Relaxed structures from a DFT study of interstitial C in C (Fd-3m)

They can include metastable forms and reference structures, such as a clean host or a free molecule. Learned potentials proposed many of the starting structures, and made any amorphous part.

A periodic cell (C257, charge +1, net moment 1 μB), relaxed in HSE06:
257
Lattice="-7.0907 7.0907 7.0907 7.0907 -7.0907 7.0907 7.0907 7.0907 -7.0907" pbc="T T T"
C 6.212 6.209 -6.207
C 7.1 5.327 -5.317
C 5.325 7.091 -5.318
C 6.22 4.45 -4.43
C 4.439 6.211 -4.428
C 4.443 9.728 -4.43
C 10.632 3.546 -3.545
C 3.557 3.576 -3.54
C 7.095 3.551 -3.544
C 5.327 5.328 -3.54
C 3.55 7.091 -3.541
C 5.325 8.855 -3.541
C 3.554 10.603 -3.537
C 6.209 2.663 -2.658
C 4.439 4.447 -2.653
C 7.981 4.431 -2.654
C 2.661 6.21 -2.654
C 4.436 7.975 -2.652
C 2.66 9.731 -2.651
C 2.665 2.703 -2.637
C 6.212 6.209 -2.649
C 3.543 1.781 -1.775
C 5.319 3.548 -1.772
C 8.864 3.523 -1.785
C 1.773 3.568 -1.76
C 3.548 5.326 -1.767
C 7.094 5.318 -1.76
C 1.772 7.091 -1.767
C 5.323 7.093 -1.763
C 3.545 8.857 -1.767
C 1.771 10.613 -1.76
C 7.975 2.64 -0.894
C 11.529 2.644 -0.892
C 0.89 2.66 -0.891
C 4.431 2.66 -0.887
C 2.659 4.442 -0.878
C 6.204 4.426 -0.882
C 9.756 4.387 -0.908
C 0.885 6.207 -0.881
C 4.433 6.207 -0.88
C 2.658 7.974 -0.881
C 0.885 9.739 -0.878
C 4.426 9.754 -0.887
C 2.653 11.521 -0.891
C 1.772 1.771 -0.005
C 5.31 1.764 -0.004
C 8.863 1.759 -0.004
C 0.004 3.54 -0.001
C 3.541 3.545 0
C 7.08 3.513 -0.009
C 10.648 3.514 -0.005
C 8.864 5.234 -0.032
C 1.772 5.322 0.006
C 5.316 5.314 0.002
C -0.001 7.09 0.004
C 3.544 7.091 0.004
C 1.771 8.86 0.006
C 0.002 10.636 0
C 2.653 -0.883 0.884
C 6.196 -0.88 0.883
C 9.752 -0.88 0.884
C 0.891 0.883 0.884
C 4.423 0.882 0.884
C 7.973 0.88 0.884
C 11.529 0.88 0.883
C -0.87 2.641 0.885
C 6.191 2.638 0.885
C 9.754 2.635 0.883
C 2.656 2.656 0.885
C 0.888 4.429 0.886
C 4.425 4.424 0.889
C 7.958 4.37 0.876
C -0.884 6.201 0.887
C 2.658 6.205 0.89
C 6.198 6.193 0.9
C 0.886 7.977 0.89
C 4.428 7.98 0.887
C -0.881 9.757 0.889
C 2.656 9.752 0.886
C 0.888 11.525 0.885
C 3.534 -1.764 1.772
C 7.083 -1.758 1.773
C 10.642 -1.758 1.773
C 1.772 0 1.773
C 5.309 0 1.773
C 8.863 0 1.773
C 0.009 1.764 1.772
C 3.534 1.764 1.773
C 7.083 1.758 1.773
C 10.642 1.758 1.773
C -1.747 3.512 1.772
C 1.772 3.543 1.773
C 5.29 3.512 1.773
C 8.863 3.507 1.773
C 7.018 5.211 1.768
C 0.001 5.315 1.773
C 3.542 5.315 1.773
C -1.769 7.091 1.773
C 1.772 7.091 1.773
C 5.313 7.091 1.773
C 0.001 8.867 1.773
C 3.542 8.867 1.772
C 1.772 10.639 1.773
C -1.747 10.669 1.773
C 2.656 -2.656 2.66
C 6.191 -2.638 2.661
C 9.754 -2.635 2.662
C 0.891 -0.883 2.662
C 4.423 -0.882 2.662
C 7.973 -0.88 2.661
C -0.879 0.882 2.662
C 2.653 0.883 2.662
C 6.196 0.88 2.662
C 9.752 0.88 2.661
C 4.414 2.641 2.661
C 7.971 2.635 2.662
C 0.888 2.656 2.66
C -0.881 4.424 2.657
C 2.656 4.429 2.659
C 6.159 4.373 2.661
C 9.767 4.37 2.67
C 7.886 6.001 2.682
C 0.886 6.205 2.656
C 4.428 6.201 2.659
C -0.884 7.98 2.659
C 2.658 7.977 2.656
C -2.615 9.808 2.661
C 0.888 9.752 2.659
C 5.31 -1.764 3.549
C 8.863 -1.759 3.55
C 8.862 1.759 3.55
C 0.002 3.545 3.545
C 3.539 3.54 3.547
C -1.772 5.314 3.544
C 1.771 5.322 3.54
C 5.308 5.304 3.541
C -0.001 7.091 3.541
C 3.544 7.09 3.541
C 7.1 7.077 3.515
C -1.764 8.877 3.541
C 1.772 8.86 3.54
C 7.08 -3.513 3.554
C 1.772 -1.772 3.55
C 0.005 0 3.552
C 3.539 0 3.552
C 7.085 0 3.55
C 1.771 1.771 3.55
C 5.307 1.762 3.551
C 7.077 3.514 3.551
C 8.861 5.234 3.577
C 6.204 -4.426 4.428
C 4.431 -2.66 4.432
C 7.975 -2.64 4.44
C 2.657 -0.888 4.44
C 6.198 -0.884 4.438
C 0.886 0.888 4.44
C 4.423 0.882 4.442
C 7.974 0.881 4.437
C 6.196 2.644 4.438
C -0.887 2.66 4.432
C 2.654 2.66 4.436
C -2.661 4.426 4.428
C 0.885 4.442 4.424
C 4.426 4.428 4.433
C -0.889 6.207 4.426
C 2.658 6.207 4.426
C 6.205 6.196 4.421
C -2.661 7.985 4.421
C 0.885 7.974 4.426
C 4.433 7.975 4.426
C 2.659 9.739 4.423
C 7.969 4.387 4.453
C 5.319 -3.548 5.318
C 3.543 -1.781 5.321
C 7.089 -1.766 5.324
C 1.772 0 5.332
C 5.312 -0.002 5.328
C 0.001 1.781 5.321
C 3.54 1.772 5.331
C 7.087 1.765 5.324
C -1.775 3.548 5.318
C 5.316 3.543 5.319
C 1.771 3.568 5.306
C -3.55 5.318 5.305
C -0.004 5.326 5.312
C 3.545 5.325 5.312
C 7.091 5.31 5.315
C -1.779 7.093 5.308
C 1.772 7.091 5.313
C 5.323 7.089 5.308
C -0.002 8.857 5.312
C 3.548 8.855 5.312
C 6.209 -2.663 6.204
C 0.901 -0.887 6.227
C 4.429 -0.895 6.216
C -0.886 0.894 6.216
C 2.643 0.887 6.226
C 6.201 0.884 6.211
C 0.879 2.703 6.183
C 4.43 2.664 6.208
C -0.895 4.447 6.198
C 6.204 4.431 6.204
C 2.66 4.45 6.197
C -2.668 6.209 6.195
C 0.883 6.21 6.199
C 4.436 6.207 6.198
C 7.977 6.203 6.196
C -4.433 7.979 6.196
C -0.893 7.975 6.198
C 2.661 7.971 6.199
C 5.327 -5.328 7.085
C 5.326 -1.786 7.095
C 0.009 0.014 7.122
C 3.535 -0.014 7.122
C -1.783 1.786 7.095
C 5.319 1.777 7.093
C 1.77 1.856 7.059
C -3.551 3.551 7.089
C -0.013 3.576 7.086
C 3.554 3.578 7.082
C -5.32 5.319 7.086
C -1.784 5.328 7.085
C 1.771 5.331 7.086
C 5.325 5.327 7.087
C -7.086 7.09 7.085
C -3.552 7.091 7.085
C -0.006 7.091 7.086
C 3.55 7.09 7.086
C 4.475 -2.717 7.976
C 2.748 -1.09 7.954
C 4.436 0.898 7.991
C 0.796 1.089 7.955
C -0.932 2.717 7.976
C 2.676 2.721 7.967
C -2.677 4.45 7.975
C 0.88 4.455 7.974
C 4.443 4.453 7.975
C 3.616 -1.879 8.869
C 1.772 -0.639 8.863
C 1.772 0.639 8.864
C -0.072 1.879 8.869
C 3.616 1.879 8.858
C -1.8 3.579 8.863
C 1.772 3.584 8.864
C 4.436 -0.898 9.736
C -0.893 0.898 9.736
C -2.666 2.667 9.748
C 2.748 1.089 9.772
C 0.868 2.721 9.76
C 3.535 0.014 10.605
C -1.775 1.777 10.634
C 1.773 1.856 10.668
C 2.643 -0.887 11.5
C 0.901 0.887 11.501
C 1.772 0 12.395
C 0.003 1.772 12.396
C -0.879 0.882 13.285

A periodic cell (C257, net moment 2 μB), relaxed in r2SCAN:
257
Lattice="-7.1201 7.1201 7.1201 7.1201 -7.1201 7.1201 7.1201 7.1201 -7.1201" pbc="T T T"
C 6.237 6.234 -6.232
C 7.128 5.348 -5.339
C 5.347 7.12 -5.34
C 9.788 4.45 -4.45
C 6.244 4.467 -4.449
C 4.457 6.237 -4.447
C 4.46 9.768 -4.448
C 7.123 3.564 -3.56
C 5.349 5.351 -3.554
C 3.565 7.121 -3.554
C 5.346 8.892 -3.558
C 3.567 10.646 -3.553
C 3.57 3.595 -3.549
C 6.232 2.673 -2.67
C 8.014 4.445 -2.67
C 4.457 4.468 -2.662
C 2.673 6.237 -2.662
C 6.239 6.234 -2.661
C 4.457 8.008 -2.663
C 2.671 9.768 -2.659
C 2.671 2.728 -2.634
C 3.556 1.794 -1.778
C 8.902 3.528 -1.802
C 1.782 3.592 -1.758
C 5.342 3.564 -1.778
C 7.126 5.34 -1.77
C 3.565 5.351 -1.77
C 1.779 7.12 -1.772
C 5.35 7.124 -1.77
C 3.561 8.892 -1.773
C 1.776 10.648 -1.758
C 8.007 2.648 -0.901
C 0.894 2.675 -0.89
C 4.449 2.673 -0.888
C 11.577 2.652 -0.898
C 6.234 4.445 -0.886
C 9.791 4.392 -0.927
C 2.67 4.467 -0.875
C 0.887 6.234 -0.882
C 4.458 6.234 -0.881
C 2.671 8.006 -0.882
C 0.888 9.773 -0.875
C 2.665 11.565 -0.891
C 8.909 5.238 -0.052
C 1.78 1.781 -0.002
C 5.332 1.772 -0.002
C 8.9 1.765 -0.007
C 12.469 1.769 -0.006
C 7.112 3.526 -0.007
C 10.69 3.525 -0.011
C 0.003 3.556 0
C 3.559 3.564 0.004
C 1.78 5.348 0.009
C 5.349 5.34 0.006
C -0.006 7.119 0.006
C 3.564 7.121 0.006
C 1.778 8.893 0.009
C -0.001 10.676 0.003
C 1.778 12.459 -0.002
C 2.664 -0.888 0.888
C 6.221 -0.883 0.886
C 9.792 -0.883 0.887
C 0.894 0.888 0.888
C 4.441 0.886 0.888
C 8.006 0.883 0.887
C 11.577 0.883 0.886
C 6.218 2.648 0.888
C 9.794 2.644 0.885
C -0.876 2.653 0.889
C 2.668 2.67 0.89
C 4.45 4.445 0.894
C 7.996 4.384 0.876
C 0.889 4.45 0.891
C 2.671 6.232 0.895
C 6.245 6.224 0.91
C 0.887 8.008 0.895
C 4.454 8.013 0.891
C -0.891 9.795 0.894
C 2.669 9.79 0.891
C 0.89 11.57 0.89
C 3.55 -1.772 1.779
C 7.113 -1.765 1.779
C 10.686 -1.765 1.781
C 1.779 0 1.78
C 5.331 0 1.78
C 8.899 0 1.78
C 0.008 1.772 1.779
C 3.55 1.772 1.781
C 7.113 1.765 1.781
C 10.686 1.765 1.779
C -1.759 3.528 1.777
C 5.318 3.528 1.783
C 8.899 3.518 1.78
C 1.779 3.56 1.78
C 7.068 5.238 1.79
C -0.003 5.339 1.779
C 3.562 5.339 1.781
C 1.779 7.12 1.78
C 5.348 7.12 1.78
C -0.003 8.901 1.781
C 3.562 8.901 1.779
C -1.759 10.712 1.783
C 1.779 10.68 1.78
C 6.219 -2.648 2.672
C 9.794 -2.644 2.675
C 0.894 -0.888 2.672
C 4.441 -0.886 2.672
C 8.006 -0.883 2.673
C -0.883 0.886 2.672
C 2.664 0.888 2.672
C 6.221 0.883 2.673
C 9.792 0.883 2.673
C 8.005 2.644 2.675
C 0.89 2.67 2.67
C 4.435 2.653 2.671
C -0.891 4.445 2.666
C 6.193 4.392 2.672
C 9.803 4.384 2.684
C 2.669 4.45 2.669
C 7.96 6.006 2.719
C 0.887 6.232 2.665
C 4.454 6.227 2.669
C -0.895 8.013 2.669
C 2.671 8.008 2.665
C -2.634 9.848 2.672
C 0.889 9.79 2.669
C 7.112 -3.526 3.567
C 1.78 -1.781 3.562
C 5.332 -1.772 3.562
C 8.9 -1.765 3.566
C 0.005 0.001 3.565
C 3.553 -0.001 3.565
C 7.114 -0.001 3.566
C 1.778 1.781 3.562
C 5.329 1.769 3.566
C 8.898 1.765 3.566
C 7.108 3.525 3.571
C -0.001 3.564 3.556
C 3.556 3.556 3.56
C 8.889 5.239 3.611
C -1.791 5.34 3.554
C 1.778 5.348 3.551
C 5.337 5.326 3.557
C -0.006 7.121 3.554
C 3.564 7.119 3.554
C -1.778 8.914 3.557
C 1.78 8.892 3.551
C 3.559 10.676 3.556
C 6.234 -4.445 4.446
C 4.449 -2.673 4.448
C -0.891 2.673 4.448
C -2.675 4.445 4.446
C 0.888 4.467 4.435
C -0.9 6.234 4.441
C 2.671 6.234 4.442
C 6.239 6.221 4.44
C -2.681 8.019 4.44
C 0.887 8.006 4.442
C 4.458 8.006 4.441
C 2.67 9.773 4.435
C 8.007 -2.648 4.461
C 2.668 -0.893 4.455
C 6.222 -0.888 4.457
C 0.89 0.893 4.455
C 4.44 0.886 4.459
C 8.006 0.883 4.458
C 2.665 2.675 4.45
C 6.221 2.652 4.458
C 4.447 4.447 4.45
C 8.007 4.392 4.487
C 5.342 -3.564 5.338
C 3.556 -1.794 5.337
C 7.117 -1.772 5.347
C 1.779 0 5.349
C 0.002 1.794 5.337
C -1.783 3.564 5.338
C 1.776 3.592 5.318
C 5.337 3.556 5.342
C -3.567 5.34 5.33
C 3.561 5.348 5.333
C 7.122 5.326 5.343
C -0.007 5.351 5.33
C -1.791 7.124 5.33
C 1.779 7.12 5.332
C 5.35 7.116 5.33
C -0.003 8.892 5.333
C 3.565 8.889 5.33
C 5.329 -0.004 5.35
C 3.553 1.78 5.35
C 7.113 1.769 5.35
C 6.232 -2.673 6.23
C 0.909 -0.896 6.245
C 4.439 -0.899 6.24
C -0.881 0.899 6.24
C 2.649 0.896 6.246
C 6.221 0.886 6.239
C -2.673 2.673 6.23
C 0.887 2.728 6.193
C 4.445 2.675 6.234
C 6.229 4.447 6.232
C -0.899 4.468 6.222
C 2.671 4.472 6.219
C -2.68 6.234 6.221
C 0.886 6.237 6.222
C 4.457 6.233 6.223
C 8.01 6.227 6.225
C -4.452 8.013 6.225
C -0.898 8.008 6.223
C 2.673 8.003 6.222
C 5.342 -1.794 7.123
C 3.529 -0.022 7.15
C -1.783 1.794 7.123
C 5.329 1.78 7.126
C 1.769 1.882 7.068
C -3.564 3.564 7.12
C -0.012 3.595 7.109
C 3.566 3.594 7.113
C 5.346 5.348 7.118
C -1.791 5.351 7.114
C 1.778 5.355 7.114
C -7.115 7.119 7.115
C -3.567 7.121 7.115
C -0.007 7.121 7.114
C 3.565 7.119 7.114
C 0.029 0.022 7.15
C 4.486 -2.728 8.008
C 2.719 -1.115 7.96
C 6.225 -0.893 8.011
C 4.434 0.896 8.03
C 0.84 1.115 7.961
C -0.927 2.728 8.008
C 2.683 2.736 7.996
C -2.686 4.467 8.009
C 0.885 4.476 8.005
C 4.46 4.472 8.008
C 3.611 -1.882 8.89
C 1.78 -0.647 8.9
C 5.33 0 8.9
C 1.78 0.648 8.899
C -0.052 1.882 8.89
C 3.611 1.882 8.91
C -1.803 3.592 8.897
C 1.779 3.602 8.9
C 4.434 -0.896 9.77
C -0.875 0.896 9.77
C 2.719 1.115 9.839
C -2.67 2.675 9.786
C 0.875 2.736 9.804
C 0.029 -0.022 10.65
C 3.529 0.022 10.65
C -1.771 1.78 10.674
C 1.789 1.882 10.732
C 2.649 -0.896 11.555
C 0.909 0.896 11.555
C 1.779 0 12.451
C 0.005 1.78 12.45
C -0.882 0.886 13.341

A periodic cell (C257, net moment 2 μB), relaxed in HSE06:
257
Lattice="-7.0907 7.0907 7.0907 7.0907 -7.0907 7.0907 7.0907 7.0907 -7.0907" pbc="T T T"
C 6.212 6.208 -6.206
C 7.099 5.326 -5.317
C 5.325 7.091 -5.318
C 6.218 4.449 -4.43
C 9.748 4.432 -4.432
C 4.439 6.211 -4.428
C 4.442 9.728 -4.43
C 7.093 3.549 -3.545
C 3.555 3.58 -3.534
C 5.327 5.329 -3.539
C 3.55 7.092 -3.539
C 3.552 10.603 -3.537
C 6.206 2.662 -2.658
C 4.439 4.449 -2.65
C 7.981 4.427 -2.658
C 2.662 6.211 -2.651
C 4.438 7.975 -2.651
C 2.661 2.717 -2.622
C 6.213 6.209 -2.65
C 2.66 9.728 -2.648
C 3.541 1.786 -1.77
C 5.32 3.549 -1.77
C 8.865 3.513 -1.794
C 1.775 3.577 -1.75
C 3.551 5.329 -1.762
C 7.096 5.318 -1.762
C 1.772 7.091 -1.764
C 5.328 7.095 -1.762
C 3.547 8.856 -1.765
C 1.769 10.604 -1.75
C 7.975 2.638 -0.897
C 11.53 2.641 -0.894
C 0.89 2.664 -0.887
C 4.431 2.662 -0.884
C 2.66 4.449 -0.871
C 6.208 4.427 -0.882
C 9.752 4.374 -0.923
C 0.884 6.208 -0.878
C 4.44 6.209 -0.877
C 2.66 7.973 -0.878
C 0.884 9.733 -0.871
C 2.654 11.518 -0.887
C 8.872 5.217 -0.052
C 1.773 1.774 -0.002
C 5.31 1.765 -0.002
C 8.864 1.758 -0.006
C 12.418 1.762 -0.006
C 0.003 3.542 0
C 3.545 3.549 0.004
C 7.082 3.512 -0.007
C 10.646 3.511 -0.01
C 1.773 5.326 0.01
C 5.328 5.318 0.007
C -0.006 7.09 0.007
C 3.549 7.092 0.007
C 1.771 8.856 0.01
C -0.001 10.632 0.004
C 1.771 12.408 -0.002
C 2.653 -0.884 0.885
C 6.196 -0.879 0.883
C 9.752 -0.879 0.884
C 0.891 0.884 0.885
C 4.423 0.883 0.885
C 7.973 0.879 0.884
C 11.529 0.88 0.883
C -0.872 2.642 0.885
C 6.193 2.638 0.885
C 9.754 2.634 0.882
C 2.657 2.659 0.887
C 0.886 4.432 0.888
C 4.432 4.427 0.891
C 7.963 4.368 0.874
C 2.66 6.207 0.892
C 6.219 6.198 0.906
C 0.884 7.975 0.892
C 4.436 7.98 0.888
C 2.658 9.749 0.888
C -0.888 9.754 0.891
C 0.887 11.523 0.887
C 3.535 -1.765 1.772
C 7.084 -1.758 1.772
C 10.642 -1.758 1.774
C 1.772 0 1.773
C 5.309 0 1.773
C 8.863 0 1.773
C 0.009 1.765 1.772
C 3.535 1.765 1.774
C 7.084 1.758 1.774
C 10.642 1.758 1.772
C -1.751 3.513 1.77
C 1.772 3.545 1.773
C 5.295 3.513 1.776
C 8.863 3.505 1.773
C 7.038 5.217 1.782
C -0.003 5.317 1.772
C 3.547 5.317 1.774
C 1.772 7.091 1.773
C 5.326 7.091 1.773
C -0.003 8.864 1.774
C 3.547 8.864 1.772
C 1.772 10.636 1.773
C -1.751 10.668 1.776
C 6.193 -2.638 2.661
C 9.754 -2.634 2.664
C 0.891 -0.884 2.661
C 4.423 -0.882 2.662
C 7.973 -0.879 2.662
C -0.879 0.883 2.662
C 2.653 0.884 2.661
C 6.196 0.88 2.663
C 9.752 0.879 2.662
C 4.416 2.642 2.661
C 7.972 2.634 2.664
C 0.887 2.659 2.659
C -0.888 4.427 2.655
C 2.658 4.432 2.658
C 6.167 4.374 2.662
C 9.762 4.368 2.673
C 7.924 5.981 2.712
C 0.884 6.207 2.654
C 4.436 6.202 2.658
C -0.892 7.98 2.658
C 2.66 7.975 2.654
C 0.886 9.749 2.658
C -2.623 9.808 2.662
C 1.773 -1.774 3.548
C 5.31 -1.765 3.548
C -1.766 1.765 3.548
C 1.771 1.774 3.548
C -0.001 3.549 3.542
C 3.541 3.542 3.546
C -1.784 5.318 3.539
C 1.771 5.326 3.536
C 5.315 5.305 3.542
C -0.006 7.092 3.54
C 3.549 7.09 3.54
C -1.771 8.877 3.542
C 1.773 8.856 3.536
C 3.545 10.632 3.542
C 7.082 -3.512 3.553
C 8.864 -1.758 3.552
C 0.005 0.001 3.551
C 3.538 -0.001 3.551
C 7.084 -0.001 3.551
C 5.307 1.762 3.552
C 8.862 1.758 3.552
C 7.079 3.511 3.556
C 8.854 5.217 3.598
C 6.208 -4.427 4.428
C 4.431 -2.662 4.43
C 7.975 -2.638 4.443
C 2.657 -0.889 4.437
C 6.196 -0.884 4.439
C 0.887 0.889 4.437
C 4.422 0.882 4.441
C 7.973 0.88 4.44
C 6.195 2.641 4.44
C -0.887 2.662 4.43
C 2.654 2.664 4.433
C -2.664 4.427 4.428
C 0.884 4.449 4.417
C 4.429 4.429 4.432
C -0.896 6.209 4.423
C 2.66 6.208 4.424
C 6.214 6.196 4.422
C -2.67 7.986 4.422
C 0.883 7.973 4.424
C 4.44 7.973 4.423
C 2.66 9.733 4.417
C 7.974 4.374 4.469
C 5.32 -3.549 5.316
C 3.541 -1.786 5.316
C 7.088 -1.765 5.326
C 1.772 0 5.327
C 5.307 -0.004 5.329
C 0.003 1.786 5.316
C 3.538 1.773 5.329
C 7.084 1.762 5.329
C -1.776 3.549 5.316
C 5.315 3.541 5.321
C 1.769 3.577 5.296
C -3.552 5.318 5.308
C -0.007 5.329 5.308
C 3.547 5.326 5.311
C 7.093 5.305 5.321
C -1.784 7.095 5.308
C 1.772 7.091 5.31
C 5.328 7.087 5.308
C -0.003 8.856 5.311
C 3.551 8.852 5.308
C 6.206 -2.662 6.204
C 0.905 -0.892 6.221
C 4.421 -0.895 6.215
C -0.877 0.895 6.215
C 2.639 0.892 6.221
C 6.195 0.882 6.214
C -2.662 2.662 6.204
C 0.883 2.717 6.168
C 4.427 2.664 6.209
C -0.895 4.449 6.197
C 6.203 4.429 6.207
C 2.66 4.453 6.194
C -2.669 6.209 6.196
C 0.882 6.211 6.197
C 4.438 6.207 6.197
C 7.978 6.202 6.2
C -4.434 7.98 6.2
C -0.894 7.975 6.197
C 2.662 7.97 6.197
C 1.763 1.874 7.039
C 5.32 -1.786 7.094
C 0.029 0.022 7.121
C 3.515 -0.022 7.121
C -1.776 1.786 7.094
C 5.307 1.773 7.098
C -3.549 3.549 7.091
C -0.011 3.58 7.08
C 3.552 3.579 7.084
C -1.784 5.329 7.085
C 1.771 5.333 7.085
C 5.324 5.326 7.089
C -7.085 7.09 7.086
C -3.552 7.092 7.086
C -0.006 7.092 7.085
C 3.55 7.09 7.085
C 2.711 -1.11 7.925
C 0.833 1.11 7.925
C 4.468 -2.717 7.975
C 6.199 -0.889 7.979
C 4.415 0.892 7.997
C -0.924 2.717 7.975
C 2.671 2.723 7.964
C -2.675 4.449 7.976
C 0.881 4.457 7.973
C 4.442 4.453 7.976
C 3.597 -1.874 8.855
C 1.772 -0.647 8.864
C 5.309 0 8.864
C 1.772 0.647 8.864
C -0.053 1.874 8.855
C 3.597 1.874 8.873
C -1.795 3.577 8.861
C 1.772 3.586 8.864
C 4.415 -0.892 9.731
C -0.871 0.892 9.731
C -2.659 2.664 9.746
C 2.711 1.11 9.803
C 0.872 2.723 9.763
C 0.029 -0.022 10.606
C 3.515 0.022 10.606
C -1.763 1.773 10.63
C 1.781 1.874 10.688
C 2.639 -0.892 11.507
C 0.905 0.892 11.507
C 1.772 0 12.4
C 0.006 1.773 12.399
C -0.878 0.882 13.287
